Relaxed structures from a DFT study of a Si dangling bond (backed by two Si and one O) near the interface of SiO2 on Si0.75Ge0.25(001) strained to Si

They can include metastable forms and reference structures, such as a clean host or a free molecule. Learned potentials proposed many of the starting structures, and made any amorphous part.

A periodic cell (Ge20H5O69Si113, charge -1), relaxed in r2SCAN:
207
Lattice="10.8886 0 0 0 10.8886 0 0.5327 0.1803 30.2467" pbc="T T T"
O 2.83 8.199 0.171
O 8.346 2.708 0.274
Si 1.46 1.39 0.404
Si 1.668 7.111 0.612
Si 4.407 4.14 0.651
Si 3.927 9.345 0.672
Si 7.264 1.568 0.78
Si 7.471 7.372 0.783
Si 9.154 9.107 0.758
Si 9.491 3.754 0.865
Si 2.763 0.087 1.936
Si 2.824 5.428 1.868
Si 8.345 5.508 1.982
Si 0.108 8.214 1.98
Si 5.594 8.211 1.955
Si 0.179 2.539 2.074
Si 5.68 2.769 2.056
Si 8.317 10.857 2.108
Si 4.202 1.382 3.303
Si 1.499 4.053 3.298
Si 4.218 6.785 3.273
Si 1.501 9.564 3.339
Si 7.007 4.145 3.4
Si 9.713 6.808 3.382
Si 6.872 9.556 3.414
Si 9.677 1.316 3.47
Si 2.889 2.76 4.693
Ge 0.16 5.405 4.749
Ge 5.543 5.443 4.747
Si 2.872 8.172 4.658
Si 8.311 8.19 4.713
Ge 5.517 0.031 4.779
Si 8.338 2.745 4.756
Ge 0.134 10.826 4.819
Ge 1.529 1.396 6.135
Ge 1.55 6.826 6.133
Ge 6.955 6.84 6.144
Si 4.165 9.504 6.132
Ge 6.949 1.413 6.165
Si 4.197 4.072 6.153
Si 9.673 4.059 6.165
Si 9.627 9.487 6.183
Si 0.136 2.724 7.546
Si 5.559 2.755 7.543
Si 2.878 5.436 7.543
Si 8.315 5.427 7.514
Si 5.55 8.196 7.522
Si 11.014 8.154 7.524
Si 2.853 10.877 7.523
Si 8.302 10.886 7.54
Si 4.191 1.383 8.866
Si 9.647 1.371 8.91
Si 1.521 4.062 8.893
Si 6.957 4.083 8.894
Si 4.212 6.83 8.905
Si 9.659 6.793 8.875
Si 1.486 9.516 8.881
Si 6.924 9.535 8.889
Si 8.3 8.161 10.217
Si 2.887 2.734 10.272
Si 8.307 2.746 10.287
Ge 5.58 5.439 10.287
Ge 11.01 5.403 10.266
Si 2.856 8.201 10.271
Ge 5.53 10.91 10.264
Ge 11.002 10.86 10.292
Si 9.6 9.473 11.642
Ge 1.538 1.37 11.683
Ge 6.896 1.416 11.699
Si 4.223 4.069 11.691
Si 9.661 4.065 11.702
Ge 1.518 6.793 11.67
Ge 6.981 6.832 11.696
Si 4.17 9.568 11.68
Si 11.041 2.719 13.048
Si 10.939 8.104 13.006
Si 5.559 8.236 12.997
Si 8.227 10.823 12.986
Si 2.915 5.432 13.067
Si 8.338 5.431 13.096
Si 2.862 10.902 13.136
Si 5.54 2.782 13.16
Si 9.608 1.289 14.252
Si 1.42 9.43 14.317
Si 1.557 4.058 14.409
Si 4.269 6.888 14.373
Si 6.88 9.528 14.429
Si 6.978 4.135 14.504
Si 9.649 6.801 14.499
Si 4.186 1.421 14.561
Si 10.896 10.751 15.587
Si 8.374 2.65 15.704
Si 2.804 8.158 15.704
Ge 11.093 5.413 15.819
Ge 5.77 5.74 15.845
Si 8.27 8.218 15.806
Si 3.025 2.974 15.946
Ge 5.581 10.919 15.908
O 1.071 0.883 16.31
Si 10.076 3.619 16.982
Si 4.208 4.603 17.084
Si 1.815 6.575 17.128
Si 3.957 9.613 17.095
Si 9.417 9.756 17.095
Si 7.3 1.162 17.156
Si 0.808 2.008 17.446
O 2.317 2.624 17.449
Ge 6.937 7.182 17.506
O 3.028 5.605 17.659
O 8.37 10.905 17.658
H 3.029 10.536 17.807
H 9.65 3.985 18.345
O 5.018 3.978 18.353
O 1.105 7.214 18.449
O 9.996 8.97 18.419
O 6.806 2.013 18.462
Si 5.34 8.571 18.613
O 11.198 1.219 18.771
Si 6.321 3.413 19.114
O 7.548 4.482 19.154
O 9.588 6.425 19.203
Si 10.632 7.679 19.175
Si 8.005 6.036 19.39
O 5.934 9.867 19.457
O 4.757 7.544 19.766
Si 10.915 1.255 20.358
O 5.847 3.129 20.616
O 9.325 1.201 20.725
O 11.038 8.152 20.668
O 0.667 2.625 20.892
O 4.641 0.813 21.008
O 7.741 6.334 20.979
Si 5.633 10.43 20.952
O 0.694 10.795 20.977
O 3.253 2.996 21.229
Si 4.558 7.69 21.373
Si 4.708 2.367 21.466
O 1.585 4.992 21.62
Si 10.925 9.456 21.619
O 7.03 10.917 21.573
O 3.031 7.292 21.721
Si 8.586 0.276 21.848
Si 1.778 3.373 21.789
O 4.922 9.223 21.777
O 9.342 9.733 21.862
O 5.517 6.7 22.203
Si 7.011 6.129 22.421
Si 2.321 6.097 22.549
O 6.971 4.571 22.88
O 5.193 2.546 23.001
O 0.775 9.184 23.019
O 8.728 0.987 23.281
O 1.52 2.851 23.291
O 3.466 5.274 23.343
O 1.317 6.709 23.647
O 7.705 6.986 23.605
Si 6.185 3.518 23.845
H 1.946 3.272 24.046
Si 0.656 8.079 24.192
O 10.009 7.773 24.499
Si 8.082 1.225 24.74
O 7.189 2.575 24.683
O 5.312 4.376 24.902
Si 3.895 5.143 24.89
Si 8.575 7.237 24.952
O 7.183 10.813 25.148
O 2.705 4.244 25.53
O 1.379 8.619 25.508
O 4.031 6.599 25.56
O 9.316 1.465 25.749
O 8.718 5.827 25.747
O 7.943 8.383 25.914
O 5.428 8.846 25.956
H 2.82 10.61 26.096
Si 6.871 9.577 26.167
O 0.749 2.707 26.399
Si 4.534 7.678 26.665
Si 2.133 9.451 26.677
Si 10.148 2.25 26.89
Si 2.025 3.59 26.853
O 9.349 3.629 27.221
Si 8.976 5.212 27.231
O 3.241 8.417 27.301
O 3.139 2.647 27.527
O 5.307 4.166 27.664
O 6.913 10.214 27.657
O 1.631 4.808 27.825
O 5.399 6.846 27.76
O 1.054 9.963 27.761
O 10.201 6.062 27.895
O 5.36 1.468 28.01
O 10.325 1.189 28.1
O 7.61 5.397 28.065
Si 4.555 2.845 28.272
Si 6.026 5.463 28.345
Si 6.149 0.253 28.751
Si 0.58 5.563 28.793
Si 11.012 10.776 28.818
O 9.901 9.745 29.415
O 1.39 6.76 29.516
H 7.721 7.329 29.592
O 5.121 10.197 29.565
O 7.237 0.954 29.71
O 4.388 3.186 29.842
O 10.87 4.507 29.837
O 5.775 5.396 29.949
O 0.948 0.341 30.11

A periodic cell (Ge20H5O69Si113, charge +1), relaxed in HSE06:
207
Lattice="10.8886 0 0 0 10.8886 0 0.5327 0.1803 30.2467" pbc="T T T"
O 2.824 8.163 0.174
O 8.344 2.695 0.262
Si 1.653 7.079 0.609
Si 3.985 9.234 0.636
Si 7.243 1.563 0.747
Si 4.298 4.085 0.668
Si 7.53 7.4 0.737
Si 9.456 3.778 0.796
Si 9.225 9.158 0.775
Si 1.285 1.107 1.001
Si 2.817 5.442 1.9
Si 8.359 5.529 1.948
Si 5.645 8.171 1.945
Si 5.668 2.761 2.026
Si 0.125 8.193 1.997
Si 2.95 10.825 2.06
Si 8.294 10.865 2.098
Si 0.085 2.688 2.188
Si 4.246 6.78 3.278
Si 4.262 1.411 3.37
Si 1.548 4.096 3.376
Si 7.008 4.153 3.357
Si 9.717 6.797 3.388
Si 1.479 9.519 3.4
Si 6.88 9.545 3.415
Si 9.651 1.27 3.504
Si 2.904 2.754 4.743
Si 8.343 2.776 4.746
Ge 5.568 5.439 4.747
Si 2.922 8.166 4.685
Si 8.319 8.183 4.716
Ge 0.154 5.42 4.79
Ge 5.549 10.901 4.813
Ge 0.146 10.83 4.862
Ge 1.568 6.836 6.149
Ge 1.542 1.398 6.176
Ge 6.981 1.416 6.168
Si 4.227 4.079 6.17
Si 9.673 4.059 6.187
Ge 6.967 6.838 6.153
Si 4.184 9.505 6.166
Si 9.628 9.473 6.198
Si 5.588 2.757 7.549
Si 8.324 5.431 7.529
Si 0.142 8.159 7.537
Si 5.569 8.192 7.54
Si 2.87 10.873 7.549
Si 0.139 2.73 7.566
Si 2.9 5.444 7.552
Si 8.322 10.888 7.551
Si 4.217 1.386 8.87
Si 9.659 1.372 8.925
Si 1.534 4.072 8.896
Si 6.974 4.085 8.906
Si 4.227 6.833 8.919
Si 9.675 6.794 8.88
Si 1.499 9.516 8.896
Si 6.94 9.54 8.896
Si 8.319 8.166 10.214
Si 2.908 2.743 10.263
Si 8.32 2.748 10.296
Ge 5.594 5.44 10.294
Ge 11.026 5.41 10.273
Si 2.869 8.202 10.279
Ge 5.548 10.913 10.272
Ge 11.017 10.863 10.3
Si 9.613 9.475 11.643
Ge 1.558 1.376 11.675
Ge 6.909 1.422 11.709
Si 4.235 4.071 11.691
Si 9.674 4.069 11.701
Ge 1.531 6.797 11.681
Ge 6.998 6.839 11.694
Si 4.181 9.572 11.681
Si 11.058 2.724 13.037
Si 10.95 8.112 13.008
Si 5.57 8.241 12.99
Si 8.242 10.822 12.982
Si 2.931 5.433 13.066
Si 8.352 5.436 13.09
Si 2.878 10.908 13.132
Si 5.548 2.789 13.16
Si 9.627 1.293 14.233
Si 1.436 9.44 14.311
Si 1.569 4.059 14.398
Si 4.284 6.891 14.364
Si 6.891 9.531 14.42
Si 6.989 4.144 14.493
Si 9.655 6.809 14.492
Si 4.195 1.426 14.557
Si 10.907 10.76 15.576
Si 8.39 2.655 15.673
Si 2.821 8.162 15.69
Ge 11.104 5.417 15.795
Ge 5.785 5.751 15.836
Si 8.27 8.219 15.796
Si 3.028 2.976 15.94
Ge 5.592 10.922 15.894
O 1.07 0.891 16.305
Si 10.082 3.627 16.954
Si 7.314 1.175 17.131
Si 4.215 4.607 17.07
Si 1.824 6.579 17.108
Si 3.967 9.62 17.082
Si 9.42 9.761 17.072
Si 0.81 2.018 17.439
O 2.317 2.632 17.431
Ge 6.941 7.192 17.505
O 3.037 5.612 17.629
O 8.38 10.915 17.621
H 3.031 10.55 17.768
O 5.037 3.993 18.331
H 9.627 4.013 18.301
O 6.826 2.041 18.421
O 1.105 7.219 18.415
O 10.002 8.968 18.381
Si 5.337 8.586 18.615
O 11.194 1.245 18.765
Si 6.333 3.424 19.096
Si 10.64 7.688 19.15
O 7.555 4.496 19.156
O 9.597 6.437 19.191
Si 8.021 6.045 19.387
O 5.917 9.884 19.453
O 4.757 7.56 19.764
Si 10.914 1.275 20.352
O 5.848 3.12 20.589
O 11.055 8.177 20.631
O 9.327 1.218 20.724
O 0.661 2.646 20.883
O 4.635 0.821 21.02
O 7.757 6.356 20.972
Si 5.626 10.442 20.95
O 0.693 10.816 20.97
O 3.253 3.014 21.205
Si 4.704 2.38 21.445
Si 4.566 7.703 21.37
O 1.586 4.997 21.645
Si 10.924 9.471 21.588
O 7.03 10.926 21.559
O 3.048 7.289 21.727
Si 8.585 0.275 21.824
Si 1.781 3.377 21.774
O 4.923 9.234 21.777
O 9.341 9.735 21.823
O 5.536 6.723 22.2
Si 7.027 6.153 22.407
Si 2.332 6.103 22.555
O 6.984 4.597 22.868
O 5.184 2.588 22.98
O 0.75 9.187 22.998
O 8.73 0.955 23.276
O 1.539 2.824 23.268
O 3.471 5.276 23.354
O 7.72 6.999 23.607
O 1.348 6.731 23.664
Si 6.193 3.54 23.812
H 2.013 3.21 24.007
Si 0.658 8.094 24.173
O 10.03 7.753 24.529
O 7.19 2.584 24.642
Si 8.05 1.221 24.702
O 5.346 4.39 24.905
Si 3.919 5.127 24.883
Si 8.575 7.267 24.949
O 7.122 10.833 25.124
O 2.77 4.182 25.539
O 1.362 8.677 25.49
O 4.016 6.57 25.583
O 9.254 1.448 25.76
O 8.675 5.882 25.8
O 7.958 8.438 25.897
O 5.435 8.804 25.968
H 2.909 10.617 26.006
Si 6.848 9.593 26.133
O 0.681 2.763 26.3
Si 2.185 9.492 26.605
Si 4.517 7.657 26.666
Si 10.104 2.291 26.825
Si 1.955 3.612 26.8
O 9.304 3.649 27.208
Si 8.889 5.217 27.251
O 3.236 8.436 27.279
O 2.936 2.634 27.637
O 6.857 10.262 27.621
O 5.145 4.118 27.734
O 1.532 4.871 27.713
O 1.162 10.082 27.723
O 5.323 6.811 27.804
O 10.068 6.049 28.028
O 10.364 1.275 28.073
O 5.201 1.457 28.113
O 7.499 5.319 28.066
Si 4.373 2.822 28.337
Si 5.922 5.411 28.354
Si 6.102 0.259 28.735
Si 11.145 10.921 28.741
Si 0.532 5.551 28.773
O 1.353 6.717 29.541
O 10.145 9.921 29.521
H 7.752 7.336 29.557
O 5.127 10.162 29.575
O 7.2 0.962 29.686
O 10.959 4.411 29.821
O 1.248 0.675 29.895
O 4.101 3.142 29.922
O 5.682 5.304 29.961

A periodic cell (Ge20H5O69Si113, net moment 1 μB), relaxed in HSE06:
207
Lattice="10.8886 0 0 0 10.8886 0 0.5327 0.1803 30.2467" pbc="T T T"
O 2.832 8.174 0.188
O 8.335 2.705 0.282
Si 1.667 7.088 0.627
Si 4.362 4.114 0.659
Si 3.959 9.286 0.667
Si 1.439 1.313 0.771
Si 7.251 1.564 0.775
Si 9.464 3.768 0.843
Si 7.518 7.399 0.777
Si 9.215 9.149 0.798
Si 2.825 5.426 1.892
Si 5.67 2.76 2.05
Si 8.35 5.52 1.978
Si 0.127 8.193 2.013
Si 5.623 8.187 1.958
Si 2.854 10.866 2.036
Si 8.299 10.864 2.124
Si 0.095 2.607 2.161
Si 4.232 1.388 3.347
Si 1.521 4.065 3.34
Si 4.233 6.776 3.283
Si 7.005 4.143 3.388
Si 9.716 6.795 3.399
Si 1.495 9.519 3.4
Si 6.872 9.544 3.426
Si 9.645 1.289 3.516
Si 2.893 2.75 4.723
Si 2.899 8.15 4.692
Si 8.314 8.181 4.723
Si 8.327 2.756 4.772
Ge 0.156 5.398 4.78
Ge 5.553 5.433 4.755
Ge 5.527 10.901 4.808
Ge 0.136 10.819 4.85
Ge 1.532 1.39 6.162
Ge 6.954 1.406 6.179
Si 4.207 4.067 6.167
Si 9.668 4.051 6.187
Ge 1.556 6.814 6.153
Ge 6.959 6.832 6.155
Si 4.172 9.493 6.161
Si 9.624 9.472 6.2
Si 8.316 5.422 7.528
Si 11.019 8.146 7.535
Si 5.558 8.186 7.539
Si 2.857 10.866 7.541
Si 0.134 2.719 7.563
Si 5.565 2.749 7.553
Si 2.887 5.428 7.557
Si 8.307 10.879 7.552
Si 4.198 1.376 8.872
Si 9.648 1.364 8.921
Si 1.523 4.057 8.899
Si 6.961 4.076 8.902
Si 4.215 6.823 8.916
Si 9.663 6.786 8.882
Si 1.489 9.506 8.89
Si 6.929 9.529 8.898
Si 8.306 8.156 10.217
Si 2.892 2.729 10.269
Si 8.308 2.739 10.292
Ge 5.583 5.431 10.291
Ge 11.014 5.399 10.271
Si 2.858 8.193 10.276
Ge 5.535 10.904 10.27
Ge 11.005 10.852 10.295
Si 9.602 9.466 11.642
Ge 1.543 1.363 11.677
Ge 6.897 1.412 11.706
Si 4.224 4.061 11.689
Si 9.662 4.059 11.699
Ge 1.52 6.788 11.677
Ge 6.984 6.828 11.694
Si 4.169 9.563 11.679
Si 11.044 2.714 13.036
Si 10.939 8.104 13.006
Si 5.558 8.231 12.989
Si 8.23 10.813 12.981
Si 2.92 5.424 13.063
Si 8.34 5.425 13.089
Si 2.865 10.897 13.132
Si 5.536 2.779 13.158
Si 9.614 1.284 14.235
Si 1.424 9.43 14.313
Si 1.558 4.05 14.394
Si 4.271 6.882 14.363
Si 6.878 9.522 14.418
Si 6.977 4.133 14.491
Si 9.644 6.8 14.488
Si 4.183 1.416 14.555
Si 10.895 10.75 15.576
Si 8.376 2.645 15.674
Si 2.809 8.152 15.691
Ge 11.093 5.409 15.791
Ge 5.773 5.74 15.834
Si 8.257 8.208 15.792
Si 3.016 2.968 15.935
Ge 5.58 10.912 15.893
O 1.058 0.875 16.314
Si 10.07 3.62 16.949
Si 7.302 1.163 17.131
Si 4.204 4.597 17.066
Si 1.814 6.567 17.106
Si 3.957 9.608 17.084
Si 9.406 9.749 17.067
Si 0.798 2.013 17.435
O 2.305 2.624 17.429
Ge 6.93 7.18 17.502
O 3.025 5.6 17.631
O 8.369 10.904 17.623
H 3.023 10.534 17.778
O 5.024 3.979 18.327
H 9.622 4.003 18.299
O 6.813 2.026 18.425
O 1.094 7.206 18.415
O 9.99 8.956 18.378
Si 5.33 8.572 18.614
O 11.182 1.254 18.769
Si 6.32 3.412 19.093
Si 10.628 7.676 19.146
O 7.543 4.483 19.152
O 9.586 6.425 19.19
Si 8.008 6.033 19.384
O 5.914 9.87 19.452
O 4.754 7.548 19.767
Si 10.905 1.271 20.355
O 5.835 3.113 20.587
O 11.041 8.167 20.627
O 9.319 1.213 20.729
O 0.655 2.634 20.901
Si 5.623 10.43 20.947
O 4.63 0.808 21.011
O 7.747 6.339 20.97
O 0.685 10.806 20.956
O 3.245 2.994 21.216
Si 4.699 2.365 21.448
Si 4.563 7.693 21.373
O 1.588 4.987 21.638
Si 10.918 9.463 21.582
O 7.025 10.916 21.556
O 3.043 7.283 21.726
Si 8.579 0.269 21.829
Si 1.777 3.369 21.788
O 4.919 9.225 21.776
O 9.336 9.729 21.822
O 5.535 6.717 22.204
Si 7.024 6.14 22.411
Si 2.323 6.097 22.553
O 6.973 4.583 22.868
O 5.187 2.564 22.978
O 0.756 9.185 22.984
O 8.72 0.949 23.278
O 1.533 2.832 23.286
O 3.462 5.281 23.359
O 1.317 6.721 23.642
O 7.729 6.984 23.601
Si 6.185 3.525 23.817
H 1.974 3.243 24.034
Si 0.658 8.096 24.166
O 10.023 7.787 24.52
O 7.187 2.575 24.646
Si 8.065 1.222 24.718
O 5.327 4.373 24.896
Si 3.911 5.134 24.891
Si 8.582 7.26 24.948
O 7.152 10.831 25.156
O 2.743 4.214 25.545
O 1.396 8.662 25.464
O 4.038 6.58 25.578
O 9.289 1.474 25.738
O 8.718 5.868 25.777
O 7.944 8.413 25.899
O 5.429 8.829 25.973
H 2.878 10.623 26.061
Si 6.858 9.587 26.16
O 0.72 2.739 26.359
Si 2.16 9.476 26.627
Si 4.524 7.669 26.671
Si 1.994 3.603 26.837
Si 10.125 2.277 26.85
O 9.329 3.647 27.208
Si 8.939 5.223 27.243
O 3.229 8.424 27.282
O 3.04 2.643 27.602
O 5.239 4.147 27.689
O 1.081 10.013 27.705
O 6.882 10.23 27.653
O 1.582 4.837 27.781
O 5.356 6.833 27.792
O 10.137 6.055 27.98
O 10.33 1.232 28.073
O 5.29 1.465 28.06
O 7.557 5.372 28.058
Si 4.482 2.841 28.298
Si 5.979 5.443 28.35
Si 6.125 0.256 28.753
Si 0.558 5.551 28.8
Si 11.114 10.877 28.766
O 10.082 9.879 29.518
O 1.373 6.728 29.55
H 7.76 7.337 29.592
O 5.116 10.192 29.585
O 7.215 0.955 29.711
O 10.922 4.447 29.845
O 1.219 0.587 29.884
O 4.261 3.174 29.869
O 5.742 5.347 29.955

A periodic cell (Ge20H5O69Si113, charge -1), relaxed in HSE06:
207
Lattice="10.8886 0 0 0 10.8886 0 0.5327 0.1803 30.2467" pbc="T T T"
O 2.849 8.166 0.196
O 8.349 2.709 0.294
Si 1.673 7.097 0.649
Si 4.326 4.096 0.68
Si 3.966 9.284 0.697
Si 7.271 1.564 0.791
Si 7.567 7.427 0.769
Si 9.298 9.207 0.825
Si 9.498 3.751 0.865
Si 0.767 0.552 1.075
Si 2.834 5.439 1.922
Si 8.377 5.524 1.98
Si 0.157 8.222 2.045
Si 5.655 8.191 1.966
Si 2.84 10.883 2.011
Si 0.172 2.581 2.115
Si 5.672 2.757 2.051
Si 8.348 10.884 2.143
Si 4.233 1.371 3.331
Si 1.518 4.063 3.337
Si 4.258 6.789 3.297
Si 7.022 4.145 3.383
Si 9.745 6.792 3.405
Si 1.56 9.51 3.416
Si 6.896 9.563 3.427
Si 9.678 1.345 3.507
Si 2.906 2.75 4.711
Si 2.927 8.142 4.735
Si 8.336 8.187 4.718
Si 8.339 2.766 4.789
Ge 0.174 5.396 4.792
Ge 5.572 5.431 4.753
Ge 0.154 10.826 4.815
Ge 5.538 10.908 4.809
Ge 6.978 6.838 6.15
Ge 1.543 1.386 6.152
Ge 6.965 1.408 6.185
Si 4.22 4.064 6.161
Si 9.682 4.061 6.2
Ge 1.571 6.806 6.173
Si 4.201 9.5 6.179
Si 9.65 9.485 6.187
Si 8.331 5.433 7.533
Si 0.146 8.157 7.534
Si 5.583 8.188 7.545
Si 2.87 10.873 7.542
Si 8.328 10.881 7.547
Si 0.15 2.716 7.561
Si 5.577 2.751 7.555
Si 2.903 5.42 7.564
Si 4.208 1.381 8.874
Si 9.663 1.365 8.92
Si 1.538 4.051 8.902
Si 6.974 4.081 8.901
Si 4.232 6.824 8.915
Si 9.678 6.799 8.882
Si 1.504 9.512 8.891
Si 6.954 9.532 8.899
Si 8.325 8.162 10.224
Si 2.905 2.729 10.276
Si 8.322 2.742 10.29
Ge 5.597 5.433 10.293
Ge 11.027 5.402 10.265
Si 2.872 8.195 10.274
Ge 5.55 10.905 10.264
Ge 11.018 10.855 10.296
Si 9.618 9.472 11.647
Ge 1.554 1.363 11.681
Ge 6.909 1.414 11.702
Si 4.237 4.064 11.691
Si 9.675 4.064 11.696
Ge 1.533 6.789 11.673
Ge 6.998 6.831 11.694
Si 4.183 9.566 11.676
Si 11.055 2.718 13.036
Si 10.952 8.103 13.004
Si 5.568 8.234 12.987
Si 8.242 10.817 12.982
Si 2.931 5.426 13.063
Si 8.352 5.427 13.088
Si 2.878 10.897 13.133
Si 5.549 2.78 13.157
Si 9.624 1.29 14.235
Si 1.434 9.43 14.31
Si 1.567 4.053 14.394
Si 4.279 6.886 14.36
Si 6.887 9.525 14.416
Si 6.988 4.134 14.489
Si 9.655 6.801 14.486
Si 4.194 1.418 14.554
Si 10.905 10.752 15.57
Si 8.384 2.647 15.675
Si 2.814 8.152 15.689
Ge 11.102 5.412 15.791
Ge 5.782 5.742 15.829
Si 8.267 8.21 15.789
Si 3.026 2.97 15.933
Ge 5.589 10.914 15.893
O 1.07 0.874 16.313
Si 10.08 3.623 16.949
Si 7.312 1.164 17.129
Si 4.213 4.601 17.061
Si 1.822 6.567 17.106
Si 3.964 9.607 17.077
Si 9.415 9.752 17.061
Si 0.807 2.015 17.429
O 2.315 2.624 17.43
Ge 6.94 7.18 17.498
O 3.035 5.602 17.633
O 8.378 10.905 17.625
H 3.036 10.53 17.784
O 5.034 3.982 18.323
H 9.64 4 18.304
O 6.824 2.027 18.426
O 1.1 7.203 18.419
O 9.998 8.957 18.373
Si 5.335 8.568 18.602
O 11.186 1.252 18.76
Si 6.329 3.415 19.089
Si 10.632 7.678 19.143
O 7.552 4.485 19.156
O 9.588 6.428 19.196
Si 8.009 6.038 19.388
O 5.912 9.871 19.438
O 4.762 7.547 19.76
Si 10.899 1.275 20.343
O 5.839 3.116 20.582
O 11.042 8.173 20.624
O 9.312 1.218 20.709
O 0.646 2.639 20.889
Si 5.614 10.436 20.928
O 4.623 0.815 20.991
O 7.745 6.342 20.975
O 0.677 10.813 20.951
O 3.238 2.994 21.179
Si 4.691 2.372 21.43
Si 4.561 7.7 21.364
O 7.015 10.922 21.532
O 1.597 4.99 21.598
Si 10.908 9.47 21.575
O 3.04 7.29 21.707
Si 8.568 0.276 21.811
Si 1.777 3.375 21.764
O 4.905 9.236 21.76
O 9.324 9.736 21.802
O 5.534 6.737 22.206
Si 7.021 6.151 22.419
Si 2.314 6.101 22.527
O 6.951 4.594 22.868
O 5.158 2.579 22.964
O 0.74 9.196 22.978
O 8.694 0.96 23.254
O 1.543 2.847 23.265
O 3.447 5.297 23.349
O 1.272 6.713 23.583
O 7.731 6.991 23.606
Si 6.156 3.534 23.812
H 1.963 3.268 24.02
Si 0.652 8.09 24.147
O 10.02 7.8 24.526
O 7.153 2.574 24.627
Si 8.046 1.231 24.7
O 5.298 4.378 24.89
Si 3.886 5.149 24.889
Si 8.578 7.273 24.962
O 7.144 10.836 25.145
O 1.448 8.62 25.418
O 2.708 4.241 25.531
O 4.032 6.597 25.565
O 9.284 1.516 25.682
O 8.707 5.886 25.79
O 7.945 8.435 25.9
O 5.433 8.825 25.986
H 2.897 10.602 26.014
Si 6.852 9.603 26.17
O 0.7 2.764 26.345
Si 2.166 9.468 26.591
Si 4.52 7.667 26.681
Si 10.105 2.293 26.828
Si 1.976 3.619 26.837
O 9.305 3.658 27.195
Si 8.927 5.233 27.259
O 3.225 8.429 27.282
O 3.03 2.651 27.568
O 1.037 10.01 27.599
O 6.877 10.262 27.649
O 5.224 4.123 27.717
O 1.574 4.856 27.779
O 5.335 6.81 27.792
O 10.273 1.211 28.01
O 10.13 6.061 27.988
O 5.255 1.46 28.114
O 7.537 5.37 28.06
Si 4.435 2.832 28.335
Si 5.96 5.423 28.369
Si 11.157 10.917 28.702
Si 6.123 0.259 28.785
Si 0.555 5.561 28.816
O 10.183 9.923 29.538
O 1.362 0.752 29.641
O 1.376 6.732 29.568
H 7.737 7.312 29.608
O 5.148 10.161 29.605
O 7.227 0.961 29.72
O 10.916 4.449 29.841
O 4.167 3.181 29.895
O 5.716 5.323 29.967
